Relaxed structures: P-6m2 WN(10-10) on I4/mmm Ca4Bi2O(001)

5 cells of WN(10-10) on 2 of Ca4Bi2O(001), with [1-21-6] along [1-10]; the film is strained by +5.0% and +3.4% in the plane and −2.6% along its normal. The learned potential PET-MAD placed the film on the substrate, for up to three pairs of terminations. DFT then relaxed up to 6 Å on each side of the interface, with the rest of the substrate held and the rest of the film rigid, and the same atoms of each slab alone.

The interface (12 Bi, 24 Ca, 25 N, 6 O and 25 W atoms), relaxed in r2SCAN+rVV10:
92
Lattice="4.7218 4.7218 0 -4.7218 4.7218 0 0 0 48" pbc="T T F"
Ca -0.003 4.722 6.758
Ca 4.719 4.722 6.758
Bi 2.355 2.361 6.902
Bi 2.355 7.083 6.902
O -0.001 4.72 9.22
O 4.721 4.72 9.22
Ca 0 2.36 9.285
Ca -2.363 4.721 9.283
Ca 2.358 4.721 9.283
Ca -0.001 7.082 9.285
Bi -2.361 2.361 11.603
Bi 2.361 2.361 11.603
Ca 0 0 11.974
Ca 0 4.722 11.974
Ca -2.361 2.361 14.832
Ca 2.361 2.361 14.832
Bi 0 0 15.203
Bi 0 4.722 15.203
O -2.361 2.361 17.52
Ca 0 2.361 17.52
O 2.361 2.361 17.52
Ca -2.361 4.722 17.52
Ca 2.361 4.722 17.52
Ca 0 7.083 17.52
Bi 0 0 19.836
Bi 0 4.722 19.836
Ca -2.361 2.361 20.207
Ca 2.361 2.361 20.207
Ca 0 0 23.065
Ca 0 4.722 23.065
Bi -2.361 2.361 23.436
Bi 2.361 2.361 23.436
O -0.001 0.001 25.488
O 0 4.723 25.482
Ca 0.004 2.363 25.743
Ca -2.361 4.727 25.742
Ca 2.359 4.718 25.743
Ca -0.005 7.083 25.743
Bi 2.36 2.361 28.004
Bi -2.363 2.365 28.145
Ca -0.001 0.005 28.845
Ca -0.002 4.727 28.856
N -0.467 3.456 30.998
N -3.373 4.33 30.987
N 3.357 5.146 30.987
N 0.444 6.019 30.998
N 2.349 2.382 31.125
W -2.372 2.382 31.591
W 0.544 1.417 31.754
W 1.387 4.278 31.773
W -1.408 5.201 31.767
W -0.572 8.061 31.757
N -1.941 3.712 33.3
N 1.924 5.787 33.292
N -0.011 0.02 33.372
N 0.912 2.852 33.397
N -0.939 6.62 33.399
W -0.956 1.908 34.067
W 2.846 3.791 34.115
W -0.015 4.737 34.11
W -2.87 5.683 34.115
W 0.932 7.57 34.067
N 2.349 2.377 35.718
N -0.484 3.321 35.718
N -3.317 4.266 35.718
N 3.293 5.21 35.718
N 0.46 6.154 35.718
W 0.46 1.43 36.504
W -2.373 2.374 36.504
W 1.404 4.263 36.504
W -1.429 5.207 36.504
W -0.485 8.041 36.504
N -0.012 0.019 38.098
N 0.932 2.852 38.098
N -1.901 3.796 38.098
N 1.876 5.685 38.098
N -0.957 6.629 38.098
W -0.959 1.906 38.945
W 2.818 3.795 38.945
W -0.015 4.739 38.945
W -2.848 5.684 38.945
W 0.93 7.572 38.945
N 2.352 2.38 40.564
N -0.481 3.325 40.564
N -3.314 4.269 40.564
N 3.296 5.213 40.564
N 0.463 6.158 40.564
W 0.461 1.433 41.174
W -2.372 2.377 41.174
W 1.405 4.266 41.174
W -1.428 5.21 41.174
W -0.483 8.043 41.174

The strained slab of P-6m2 WN(10-10) alone (25 N and 25 W atoms), relaxed in r2SCAN+rVV10:
50
Lattice="4.7218 4.7218 0 -4.7218 4.7218 0 0 0 24" pbc="T T F"
N 2.334 2.384 6.938
N -0.5 3.324 6.938
N -3.334 4.266 6.938
N 3.277 5.212 6.938
N 0.445 6.16 6.938
W 0.447 1.438 7.607
W 1.4 4.268 7.607
W -1.436 5.213 7.607
W 2.335 7.105 7.607
W -0.494 8.047 7.607
N -0.019 0.028 9.235
N 0.924 2.858 9.235
N -1.908 3.804 9.235
N 1.869 5.691 9.235
N -0.965 6.634 9.235
W -0.964 1.905 9.968
W 2.812 3.794 9.968
W -0.02 4.739 9.968
W -2.853 5.683 9.968
W 0.924 7.572 9.968
N 2.339 2.379 11.593
N -0.494 3.324 11.593
N -3.327 4.268 11.593
N 3.284 5.212 11.593
N 0.451 6.157 11.593
W 0.45 1.432 12.38
W 1.394 4.265 12.38
W -1.439 5.21 12.38
W 2.339 7.098 12.38
W -0.494 8.043 12.38
N 0.922 2.854 13.973
N -1.911 3.798 13.973
N 4.7 4.743 13.973
N 1.867 5.687 13.973
N -0.966 6.632 13.973
W -0.969 1.909 14.821
W 2.809 3.797 14.821
W -0.024 4.742 14.821
W -2.857 5.686 14.821
W 0.92 7.575 14.821
N 2.342 2.383 16.439
N -0.491 3.327 16.439
N -3.324 4.271 16.439
N 3.286 5.216 16.439
N 0.453 6.16 16.439
W 0.451 1.435 17.049
W 1.396 4.268 17.049
W -1.438 5.212 17.049
W 2.34 7.101 17.049
W -0.493 8.045 17.049
